Relaxed surfaces of La7Se10 (P-1)

Miller indices refer to the conventional cell with roughly a = 7.4 Å, b = 7.4 Å, c = 12.0 Å, alpha = 114.1°, beta = 65.9°, gamma = 99.6°. A slab's termination, or an adsorbate's site, needn't be the most stable one. Unless it was free, the lattice is the bulk crystal's, which may come from another functional.

A (1-14) slab with H added as an adsorbate (1 H, 21 La and 30 Se atoms), relaxed in RPBE with the first 34 atoms held:
52
Lattice="9.8483 0 0 0.4953 19.4716 0 0 0 22.2074" pbc="T T F"
Se 4.641 4.579 6
Se 3.393 10.202 6.175
Se 6.937 18.416 6.173
La 1.851 3.789 6.659
La 0.439 9.741 6.667
Se 8.929 12.544 6.681
La 8.324 15.803 6.734
Se 3.098 1.015 6.842
La 5.992 1.95 6.809
Se 8.806 2.919 6.834
Se 1.452 6.857 6.831
Se 7.191 8.884 6.769
Se 5.471 14.686 6.754
La 4.427 7.481 6.865
La 5.985 11.701 6.934
La 4.223 17.458 6.879
Se 1.329 16.604 6.982
Se 0.304 9.708 9.536
Se 1.89 3.848 9.574
Se 8.321 15.543 9.641
Se 5.879 2.127 9.83
La 8.829 2.996 9.785
La 7.242 8.802 9.835
La 9.442 12.679 9.761
Se 4.312 17.547 9.844
La 2.995 1.038 9.873
La 1.408 6.844 9.922
Se 4.358 7.712 9.877
Se 6.42 11.765 9.863
La 5.366 14.656 9.854
La 1.29 16.632 9.947
Se 8.346 5.992 10.134
Se 2.411 13.768 10.066
Se 0.084 0.131 10.171
H 9.783 17.388 11.628
Se 9.452 12.644 12.716
Se 8.724 2.94 12.824
Se 7.149 8.764 12.846
La 6.567 11.794 12.841
La 4.842 17.56 12.818
Se 3.105 0.858 12.868
La 5.815 2.316 12.907
Se 1.44 6.9 12.857
La 4.256 7.859 12.938
Se 5.362 14.551 12.911
La 2.462 13.496 12.996
La 10.183 19.066 12.96
La 8.389 5.948 13.051
Se 2.088 16.564 13.306
Se 3.861 10.852 13.589
Se 5.585 5.238 13.743
Se 7.271 19.09 13.761

A (1-14) slab with H added as an adsorbate (1 H, 21 La and 30 Se atoms), relaxed in RPBE with the first 34 atoms held:
52
Lattice="9.8483 0 0 0.4953 19.4716 0 0 0 22.2074" pbc="T T F"
Se 4.641 4.579 6
Se 3.393 10.202 6.175
Se 6.937 18.416 6.173
La 1.851 3.789 6.659
La 0.439 9.741 6.667
Se 8.929 12.544 6.681
La 8.324 15.803 6.734
Se 3.098 1.015 6.842
La 5.992 1.95 6.809
Se 8.806 2.919 6.834
Se 1.452 6.857 6.831
Se 7.191 8.884 6.769
Se 5.471 14.686 6.754
La 4.427 7.481 6.865
La 5.985 11.701 6.934
La 4.223 17.458 6.879
Se 1.329 16.604 6.982
Se 0.304 9.708 9.536
Se 1.89 3.848 9.574
Se 8.321 15.543 9.641
Se 5.879 2.127 9.83
La 8.829 2.996 9.785
La 7.242 8.802 9.835
La 9.442 12.679 9.761
Se 4.312 17.547 9.844
La 2.995 1.038 9.873
La 1.408 6.844 9.922
Se 4.358 7.712 9.877
Se 6.42 11.765 9.863
La 5.366 14.656 9.854
La 1.29 16.632 9.947
Se 8.346 5.992 10.134
Se 2.411 13.768 10.066
Se 0.084 0.131 10.171
Se 9.402 12.676 12.716
Se 8.798 3.006 12.849
La 6.514 11.833 12.838
Se 3.056 1.001 12.889
La 5.83 2.365 12.878
Se 1.44 6.924 12.862
La 4.244 7.9 12.921
Se 7.133 8.821 12.861
Se 5.238 14.595 12.892
La 2.385 13.55 12.996
Se 1.692 16.738 12.964
La 9.82 0.073 13.07
La 8.392 6.047 13.053
La 4.726 17.636 13.262
Se 3.791 10.898 13.523
Se 7.401 19.188 13.602
Se 5.607 5.276 13.725
H 4.2 17.519 15.294

A (1-14) slab with N added as an adsorbate (21 La, 1 N and 30 Se atoms), relaxed in RPBE with the first 34 atoms held:
52
Lattice="9.8483 0 0 0.4953 19.4716 0 0 0 22.2074" pbc="T T F"
Se 4.641 4.579 6
Se 3.393 10.202 6.175
Se 6.937 18.416 6.173
La 1.851 3.789 6.659
La 0.439 9.741 6.667
Se 8.929 12.544 6.681
La 8.324 15.803 6.734
Se 3.098 1.015 6.842
La 5.992 1.95 6.809
Se 8.806 2.919 6.834
Se 1.452 6.857 6.831
Se 7.191 8.884 6.769
Se 5.471 14.686 6.754
La 4.427 7.481 6.865
La 5.985 11.701 6.934
La 4.223 17.458 6.879
Se 1.329 16.604 6.982
Se 0.304 9.708 9.536
Se 1.89 3.848 9.574
Se 8.321 15.543 9.641
Se 5.879 2.127 9.83
La 8.829 2.996 9.785
La 7.242 8.802 9.835
La 9.442 12.679 9.761
Se 4.312 17.547 9.844
La 2.995 1.038 9.873
La 1.408 6.844 9.922
Se 4.358 7.712 9.877
Se 6.42 11.765 9.863
La 5.366 14.656 9.854
La 1.29 16.632 9.947
Se 8.346 5.992 10.134
Se 2.411 13.768 10.066
Se 0.084 0.131 10.171
Se 9.489 12.405 12.678
Se 8.779 3.018 12.846
Se 1.406 7.125 12.836
Se 7.173 8.807 12.823
N 4.154 10.814 12.769
La 4.686 17.615 12.801
Se 3.064 1.001 12.901
La 5.787 2.433 12.888
La 4.173 8.335 12.936
La 6.467 11.751 12.931
La 2.646 12.656 12.855
Se 5.137 14.52 12.93
La 9.755 0.117 13.05
Se 1.762 16.97 12.973
La 8.36 6.048 13.066
Se 7.287 19.146 13.553
Se 5.613 5.288 13.699
Se 4.207 10.819 14.738

A (1-14) slab with N added as an adsorbate (21 La, 1 N and 30 Se atoms), relaxed in RPBE with the first 34 atoms held:
52
Lattice="9.8483 0 0 0.4953 19.4716 0 0 0 22.2074" pbc="T T F"
Se 4.641 4.579 6
Se 3.393 10.202 6.175
Se 6.937 18.416 6.173
La 1.851 3.789 6.659
La 0.439 9.741 6.667
Se 8.929 12.544 6.681
La 8.324 15.803 6.734
Se 3.098 1.015 6.842
La 5.992 1.95 6.809
Se 8.806 2.919 6.834
Se 1.452 6.857 6.831
Se 7.191 8.884 6.769
Se 5.471 14.686 6.754
La 4.427 7.481 6.865
La 5.985 11.701 6.934
La 4.223 17.458 6.879
Se 1.329 16.604 6.982
Se 0.304 9.708 9.536
Se 1.89 3.848 9.574
Se 8.321 15.543 9.641
Se 5.879 2.127 9.83
La 8.829 2.996 9.785
La 7.242 8.802 9.835
La 9.442 12.679 9.761
Se 4.312 17.547 9.844
La 2.995 1.038 9.873
La 1.408 6.844 9.922
Se 4.358 7.712 9.877
Se 6.42 11.765 9.863
La 5.366 14.656 9.854
La 1.29 16.632 9.947
Se 8.346 5.992 10.134
Se 2.411 13.768 10.066
Se 0.084 0.131 10.171
N 1.696 6.975 12.147
Se 9.344 12.72 12.701
Se 8.807 2.967 12.844
Se 7.011 8.806 12.809
La 4.769 17.607 12.777
Se 3.072 0.945 12.916
La 5.836 2.383 12.879
La 3.846 7.719 12.875
La 6.441 11.779 12.854
Se 5.239 14.609 12.933
La 9.789 0.113 13.047
La 2.367 13.499 12.991
Se 1.815 16.789 13.013
La 8.417 6.112 13.05
Se 3.699 10.938 13.5
Se 7.354 19.094 13.554
Se 5.652 5.205 13.706
Se 1.312 6.835 14.035

A (1-14) slab (21 La and 30 Se atoms), relaxed in RPBE with the first 34 atoms held:
51
Lattice="9.8483 0 0 0.4953 19.4716 0 0 0 22.2074" pbc="T T F"
Se 4.641 4.579 6
Se 3.393 10.202 6.175
Se 6.937 18.416 6.173
La 1.851 3.789 6.659
La 0.439 9.741 6.667
Se 8.929 12.544 6.681
La 8.324 15.803 6.734
Se 3.098 1.015 6.842
La 5.992 1.95 6.809
Se 8.806 2.919 6.834
Se 1.452 6.857 6.831
Se 7.191 8.884 6.769
Se 5.471 14.686 6.754
La 4.427 7.481 6.865
La 5.985 11.701 6.934
La 4.223 17.458 6.879
Se 1.329 16.604 6.982
Se 0.304 9.708 9.536
Se 1.89 3.848 9.574
Se 8.321 15.543 9.641
Se 5.879 2.127 9.83
La 8.829 2.996 9.785
La 7.242 8.802 9.835
La 9.442 12.679 9.761
Se 4.312 17.547 9.844
La 2.995 1.038 9.873
La 1.408 6.844 9.922
Se 4.358 7.712 9.877
Se 6.42 11.765 9.863
La 5.366 14.656 9.854
La 1.29 16.632 9.947
Se 8.346 5.992 10.134
Se 2.411 13.768 10.066
Se 0.084 0.131 10.171
Se 9.403 12.706 12.728
La 5.811 2.361 12.844
La 6.51 11.856 12.829
La 4.749 17.611 12.772
Se 3.049 0.953 12.937
Se 8.786 2.984 12.879
Se 1.436 6.917 12.873
La 4.245 7.893 12.901
Se 7.141 8.827 12.866
La 9.798 0.099 13.04
La 8.387 6.049 13.049
La 2.407 13.511 12.974
Se 5.263 14.626 12.955
Se 1.807 16.764 13.028
Se 3.799 10.897 13.543
Se 7.34 19.111 13.536
Se 5.598 5.263 13.713
